Relaxed structures from a DFT study of La on Si's site in a stack of amorphous SiO2 between TaN(001) electrodes with 4.0 more O per nm²

They can include metastable forms and reference structures, such as a clean host or a free molecule. Learned potentials proposed many of the starting structures, and made any amorphous part.

A periodic cell (N65O104Si47Ta65), relaxed in r2SCAN:
281
Lattice="11.2093 0 0 0 11.2093 0 0.1542 0.5646 28.8184" pbc="T T T"
Ta 3.776 3.717 0.039
N 9.364 9.336 -0.001
N 6.883 11.14 0.028
N 0.025 0.726 0.067
N 8.591 2.366 0.114
Ta 10.781 2.918 0.06
N 1.682 3.224 0.054
N 5.997 4.165 0.129
N 3.372 5.936 0.123
N 7.698 6.807 0.144
Ta 9.915 7.247 0.073
N 0.894 7.588 0.06
Ta 7.166 8.927 0.13
Ta 2.24 1.02 0.198
N 10.286 5.048 0.169
Ta 9.11 0.23 0.269
N 8.195 4.701 1.64
Ta 5.149 8.545 1.994
Ta 4.156 1.678 2.124
N 1.113 5.296 2.111
Ta 2.606 10.25 2.07
N 6.397 2.052 2.208
Ta 1.856 3.257 2.241
N 4.036 3.857 2.22
N 5.51 6.35 2.187
N 9.896 7.277 2.217
N 3.004 8.072 2.205
Ta 9.516 9.504 2.19
Ta 6.826 10.93 2.22
N 8.847 0.474 2.343
Ta 11.032 0.602 2.258
N 10.768 2.853 2.256
Ta 6.224 4.257 2.337
Ta 10.175 5.015 2.346
Ta 3.252 5.889 2.278
Ta 0.925 7.481 2.288
N 7.398 8.815 2.27
N 0.509 9.7 2.29
N 4.708 10.728 2.287
N 1.982 1.108 2.352
Ta 8.519 2.673 2.35
Ta 7.745 6.651 2.366
N 4.958 8.497 4.24
N 4.337 1.455 4.282
Ta 1.311 5.574 4.312
Ta 9.833 7.045 4.307
N 0.057 0.906 4.398
Ta 10.554 2.968 4.42
N 1.553 3.398 4.428
Ta 3.79 3.616 4.38
Ta 5.651 6.481 4.436
N 9.365 9.202 4.409
N 2.566 10.223 4.367
N 6.924 11.114 4.361
Ta 9.16 0.187 4.487
N 8.479 2.321 4.493
N 5.917 4.271 4.462
Ta 8.157 4.604 4.452
N 3.528 5.819 4.473
N 0.681 7.709 4.492
Ta 7.168 8.861 4.475
Ta 0.311 9.864 4.537
Ta 2.2 1.263 4.577
Ta 6.363 2.088 4.563
Ta 2.871 7.954 4.579
Ta 4.771 10.58 4.558
N 10.374 5.052 4.69
N 7.773 6.756 4.714
Ta 4.328 1.686 6.546
Ta 5.277 8.577 6.508
Ta 6.757 10.962 6.538
N 8.962 0.368 6.596
Ta 11.224 0.572 6.572
Ta 1.729 3.253 6.611
Ta 5.877 3.989 6.592
Ta 3.263 6.03 6.649
Ta 9.42 9.418 6.61
Ta 2.336 10.216 6.586
Ta 8.694 2.574 6.66
N 10.84 2.745 6.689
N 3.756 3.854 6.667
N 8.012 4.599 6.677
N 1.193 5.384 6.715
N 5.546 6.319 6.704
N 9.93 7.15 6.729
Ta 0.989 7.523 6.661
N 3.129 8.214 6.69
N 7.397 8.859 6.733
N 4.543 10.692 6.707
N 2.176 1.146 6.779
N 6.558 1.912 6.756
N 0.291 9.571 6.812
Ta 10.269 4.907 6.932
Ta 7.756 6.706 6.952
N 4.246 1.613 8.691
N 5.141 8.521 8.682
N 6.863 10.99 8.707
Ta 9.009 0.199 8.772
N 11.117 0.684 8.795
N 8.584 2.422 8.807
N 6.005 4.177 8.779
N 3.384 5.868 8.783
Ta 9.753 7.164 8.837
Ta 2.863 8.063 8.82
N 9.425 9.281 8.819
N 2.506 10.203 8.753
N 1.723 3.301 8.855
Ta 8.255 4.606 8.862
N 0.786 7.519 8.85
Ta 4.803 10.693 8.854
Ta 1.974 1.033 8.962
Ta 6.415 1.978 9
Ta 10.748 3 8.979
Ta 3.893 3.704 9
Ta 5.637 6.396 8.995
Ta 7.279 8.727 8.985
Ta 0.4 9.747 9.026
N 10.335 5.134 9.254
Ta 1.226 5.35 9.266
N 7.718 6.636 9.269
O 8.763 11.336 10.634
O 3.137 8.258 10.706
O 4.538 10.811 10.714
O 2.359 1.068 10.78
O 6.246 1.975 10.832
O 4.057 3.577 10.843
O 5.201 6.663 10.846
O 10.759 2.619 10.948
O 7.06 8.955 10.858
O 0.218 9.636 10.915
O 1.552 5.43 11.135
O 8.759 4.032 11.628
O 9.534 7.936 11.637
Si 3.726 0.695 11.681
Si 4.207 7.612 11.733
Si 5.091 2.726 11.909
O 6.192 4.004 12.136
Si 9.762 2.845 12.18
Si 10.514 9.181 12.17
Si 8.476 11.353 12.209
O 7.571 6.132 12.34
Si 6.584 9.271 12.373
O 8.731 1.658 12.633
O 5.071 8.728 12.559
O 6.982 10.837 12.63
Si 7.572 4.549 12.659
Si 2.096 5.671 12.682
O 3.289 6.758 12.744
Si 8.531 7.301 12.82
O 9.627 10.368 12.801
O 3.035 10.982 12.859
O 2.674 4.371 13.413
O 7.564 8.457 13.385
O 0.151 8.575 13.401
O 4.666 2.83 13.499
O 0.848 6.087 13.598
O 10.35 3.216 13.666
O 9.54 6.742 13.934
O 8.048 4.21 14.196
Si 11.078 7.181 14.201
Si 3.938 3.99 14.337
Si 2.589 10.908 14.376
O 1.105 0.327 14.84
Si 9.281 3.371 14.909
O 4.823 5.268 14.926
O 2.187 9.469 15.136
O 3.751 0.358 15.305
O 8.636 2.003 15.534
O 3.505 3.248 15.712
O 11.161 7.313 15.799
O 6.056 2.276 15.877
Si 1.094 10.371 16.028
O 10.047 4.043 16.187
Si 7.402 1.653 16.514
Si 4.964 5.619 16.54
O 10.898 9.74 16.521
Si 4.759 2.842 16.665
O 8.675 7.978 16.657
O 7.138 11.263 16.688
O 6.143 6.742 16.781
Si 10.287 8.226 16.822
Si 3.603 11.457 16.928
O 3.458 5.973 17.092
O 2.048 11.011 17.229
O 5.314 4.225 17.334
O 1.07 4.528 17.518
Si 7.309 7.64 17.528
O 4.648 10.356 17.468
O 4.149 1.652 17.571
Si 10.851 3.716 17.572
O 10.975 2.072 17.772
Si 6.213 10.549 17.838
O 7.61 2.276 18.023
O 6.742 9.053 18.036
Si 2.343 5.379 18.129
O 10.645 7.816 18.32
O 10.031 4.227 18.889
O 1.783 6.705 18.875
O 7.741 6.87 18.879
Si 0.505 1.355 19.048
O 1.969 1.994 18.976
O 6.318 11.514 19.143
O 3.102 4.368 19.168
O 0.559 10.966 19.357
Si 7.229 1.624 19.465
Si 0.429 7.331 19.495
Si 2.766 2.988 19.945
O 8.601 1.125 20.172
O 10.925 6.181 20.345
O 11.059 1.884 20.423
O 4.022 2.077 20.37
Si 9.946 4.912 20.362
O 0.717 8.591 20.438
O 6.435 2.638 20.49
Si 7.928 6.829 20.477
O 8.419 5.318 20.742
Si 0.528 10.148 20.779
O 7.745 10.114 21.074
O 1.835 3.372 21.23
O 9.015 7.863 21.195
O 6.697 7.561 21.333
Si 8.858 11.264 21.356
Si 5.201 2.101 21.457
O 10.315 10.562 21.459
Si 0.336 2.863 21.586
O 10.453 4.033 21.614
O 1.756 10.409 21.836
Si 7.771 8.716 21.865
O 5.986 0.886 22.212
O 8.541 0.749 22.801
O 4.312 2.632 22.758
O 0.306 2.036 22.954
Si 7.079 1.049 23.415
O 7.776 9.178 23.409
Si 2.319 10.242 23.357
O 3.557 11.311 23.529
O 2.851 8.782 23.875
Si 3.752 1.672 23.977
O 7.093 2.521 24.112
O 1.04 10.5 24.305
Si 0.769 2.251 24.472
O 6.597 11.242 24.559
O 2.325 1.931 24.655
O 0.803 3.831 24.778
O 8.608 7.519 24.921
Si 8.431 9.115 24.894
O 3.955 6.607 25.001
O 5.136 9.026 25.023
O 9.726 10.077 25.013
O 5.743 4.579 25.058
Si 3.734 8.22 25.127
O 4.765 2.032 25.182
O 10.474 5.748 25.2
Si 6.064 3.001 25.286
O 11.039 1.269 25.381
Si 11.122 10.835 25.389
Si 5.987 10.238 25.652
Si 4.816 5.585 25.945
Si 0.275 4.757 25.959
Si 9.363 6.599 25.969
O 7.413 9.527 26.168
O 3.106 8.507 26.63
O 8.408 5.536 26.73
O 6.668 2.746 26.784
O 5.174 11.02 26.778
O 3.988 4.582 26.919
O 1.268 5.692 26.858
O 5.685 6.591 26.898
O 0.363 10.38 26.866
O 10.789 3.696 26.987
O 10.043 7.642 26.998
Ta 8.218 4.909 28.512
Ta 3.177 8.663 28.538
N 5.286 8.95 28.535
N 2.699 10.706 28.62
N 4.466 2.072 28.71
Ta 6.509 2.566 28.688
Ta 4.901 11.052 28.726
Ta 1.398 5.997 28.754
Ta 5.792 6.949 28.779
Ta 0.504 10.308 28.782
